Relaxed point defects in FeCo3B4 (Pm)

Each is one defect in a periodic cell, named by the atoms that it adds and removes. Nearby atoms may have rearranged, and its site needn't be the most stable one. Unless it was free, the lattice is the bulk crystal's, which may come from another functional.

Li in place of one Co atom (B48Co35Fe12Li, net moment 11.4 μB), relaxed in r2SCAN:
96
Lattice="-7.7928 0 -5.1542 7.8948 0 -5.2442 -0.051 -9.0355 5.1992" pbc="T T T"
B 0.078 -1.483 -8.892
B -0.924 -0.001 -8.526
Co 1.048 -2.999 -7.832
Co -0.909 -4.514 -7.057
Co -0.918 -1.497 -7.059
Co 3.008 -1.511 -7.077
B 1.06 -4.515 -6.342
B -2.849 -1.508 -6.31
B 1.074 -1.506 -6.341
B 2.014 -3.017 -5.97
B -5.841 -0.014 -5.984
B 2.022 0 -5.981
B -1.898 -3.01 -5.948
Fe 0.071 -8.967 -5.195
Fe 0.071 -6.089 -5.195
Fe -3.86 -3.007 -5.176
Fe 0.069 -3.014 -5.203
Fe 3.984 -3.013 -5.221
Fe 0.065 -0.003 -5.21
Fe 3.982 -0.006 -5.227
Co 1.998 -4.57 -4.469
Co 1.999 -1.51 -4.465
Co 5.931 -1.498 -4.478
Co -1.955 -7.528 -4.433
Li 1.962 -7.529 -4.421
Co -1.913 -4.523 -4.433
Co -5.846 -1.451 -4.424
Co -1.926 -1.507 -4.435
B -3.91 -4.515 -3.661
B 0.027 -4.538 -3.693
B 3.945 -4.51 -3.711
B -3.899 -1.511 -3.666
B 0.018 -1.514 -3.695
B 3.934 -1.506 -3.706
B -0.072 -7.528 -3.644
B 2.955 -3.016 -3.363
B 6.883 -3.001 -3.379
B 2.953 -0.003 -3.364
B -4.891 -6.018 -3.319
B -0.975 -6.019 -3.327
B 3.006 -6.001 -3.316
B -4.889 -3.004 -3.319
B -0.961 -3.02 -3.334
B -4.838 -0.02 -3.27
B -0.961 -0.005 -3.344
Co 0.991 -0.009 -2.657
Co -2.946 -9.03 -2.584
Co 1.001 -9.007 -2.63
Co -2.946 -6.026 -2.584
Co 1.001 -6.049 -2.629
Co 4.937 -6.01 -2.624
Co -2.926 -3.014 -2.598
Co 0.997 -3.022 -2.632
Co 4.918 -3.007 -2.643
Co -2.907 -0.011 -2.579
Co 2.973 -7.528 -1.913
Co -0.97 -4.524 -1.859
Co 2.957 -4.509 -1.877
Co -0.96 -1.506 -1.858
Co 2.954 -1.51 -1.872
Co -4.913 -7.528 -1.805
Co -0.987 -7.528 -1.822
Co -4.889 -4.511 -1.827
B 4.951 -7.528 -1.16
B 4.953 -4.512 -1.152
B -6.836 -7.528 -1.131
B -2.922 -7.528 -1.094
B 1.029 -7.528 -1.146
B -2.9 -4.513 -1.11
B 1.023 -4.515 -1.141
B -2.891 -1.508 -1.107
B 1.009 -1.506 -1.143
B 5.896 -9.031 -0.787
B -5.892 -6.007 -0.784
B 1.971 -6.021 -0.781
B 5.896 -6.026 -0.787
B 1.963 -3.004 -0.771
B -1.966 -9.033 -0.74
B -1.966 -6.023 -0.74
B -1.949 -3.011 -0.749
Fe -3.935 -9 0.035
Fe -3.935 -6.056 0.035
Fe 0.014 -6.018 -0.011
Fe 3.931 -6.015 -0.028
Fe 0.018 -3.007 -0.005
Co 1.947 -7.528 0.726
Co 1.948 -4.51 0.734
Co -1.97 -7.528 0.765
Co -1.978 -4.514 0.764
B -0.03 -7.528 1.502
B 3.873 -7.528 1.488
B -0.033 -4.507 1.504
B -3.912 -7.528 1.56
B -1.012 -6.016 1.855
Co 0.94 -6.012 2.542
Co -1.018 -7.528 3.326

Li in place of one B atom (B47Co36Fe12Li, net moment 14.3 μB), relaxed in r2SCAN:
96
Lattice="-7.7928 0 -5.1542 7.8948 0 -5.2442 -0.051 -9.0355 5.1992" pbc="T T T"
B 0.054 -1.512 -8.887
Co 1.033 -3.009 -7.821
Co -0.911 -4.512 -7.055
Co 3.02 -1.597 -7.034
Co -0.939 -1.527 -7.049
B 1.071 -4.515 -6.343
B -2.854 -1.508 -6.309
B 1.076 -1.512 -6.338
B -1.895 -3.013 -5.951
B 2.014 -3.02 -5.956
Fe 0.084 -9.034 -5.172
Fe 0.045 -6.001 -5.214
Fe -3.845 -3.035 -5.184
Fe 0.069 -3.014 -5.197
Fe 3.992 -3.025 -5.211
Co 1.974 -7.406 -4.505
Co 1.997 -4.532 -4.457
Co -5.87 -1.627 -4.46
Co 2.002 -1.488 -4.465
Co 5.914 -1.504 -4.495
Co -1.93 -7.528 -4.45
Co -1.916 -4.519 -4.434
Co -1.915 -1.508 -4.437
B 0.002 -7.52 -3.688
B -3.905 -4.523 -3.658
B 0.017 -4.516 -3.682
B 3.939 -4.509 -3.703
B -3.866 -1.548 -3.659
B 0.022 -1.5 -3.685
B 3.935 -1.503 -3.709
B 2.954 -3.007 -3.358
B 6.87 -3.012 -3.382
B -1.006 -9.034 -3.34
Li 2.772 -9.034 -3.308
B -4.89 -6.026 -3.313
B -0.973 -6.021 -3.337
B 2.968 -6.022 -3.35
B -4.875 -3.011 -3.305
B -0.956 -3.013 -3.334
Co 4.937 -6.003 -2.652
Co -2.932 -9.034 -2.604
Co 0.838 -9.034 -2.555
Co -2.934 -6.02 -2.598
Co 0.982 -6.024 -2.622
Co -2.907 -3.03 -2.607
Co 0.999 -3.007 -2.628
Co 4.91 -3.013 -2.643
Co -0.962 -4.52 -1.856
Co 2.953 -4.526 -1.878
Co -0.955 -1.506 -1.852
Co 2.957 -1.497 -1.872
Co -4.887 -7.536 -1.827
Co -0.99 -7.506 -1.85
Co 2.969 -7.435 -1.834
Co -4.891 -4.507 -1.833
B 4.947 -7.529 -1.181
B 4.952 -4.516 -1.161
B -6.819 -7.533 -1.102
B -2.905 -7.525 -1.109
B 1.025 -7.521 -1.139
B -2.892 -4.517 -1.116
B 1.02 -4.518 -1.144
B -2.897 -1.504 -1.136
B 1.025 -1.5 -1.147
B 2.02 -9.034 -0.866
B -1.952 -9.034 -0.754
B 5.903 -9.034 -0.81
B -5.863 -6.009 -0.753
B -1.946 -6.019 -0.752
B 1.963 -6.012 -0.757
B 5.889 -6.021 -0.802
B -1.954 -3.012 -0.757
B 1.981 -3.024 -0.798
B -5.856 -9.034 -0.636
Fe 3.935 -9.034 -0.056
Fe -3.897 -9.034 0.033
Fe 0.016 -9.034 -0.021
Fe -3.896 -5.998 0.015
Fe 0.018 -6.019 0.003
Fe 3.941 -6.007 -0.012
Fe -0.006 -3.032 -0.015
Co 1.951 -7.544 0.734
Co 1.946 -4.5 0.742
Co -1.966 -7.524 0.762
Co -1.967 -4.514 0.765
B -3.917 -7.484 1.541
B -0.029 -7.533 1.514
B 3.884 -7.53 1.49
B -0.035 -4.517 1.517
B 2.906 -9.034 1.843
B -1.004 -9.034 1.867
B -1.007 -6.02 1.866
Co -2.952 -9.034 2.565
Co 0.953 -9.034 2.601
Co 0.948 -6.026 2.571
Co -1.006 -7.526 3.347
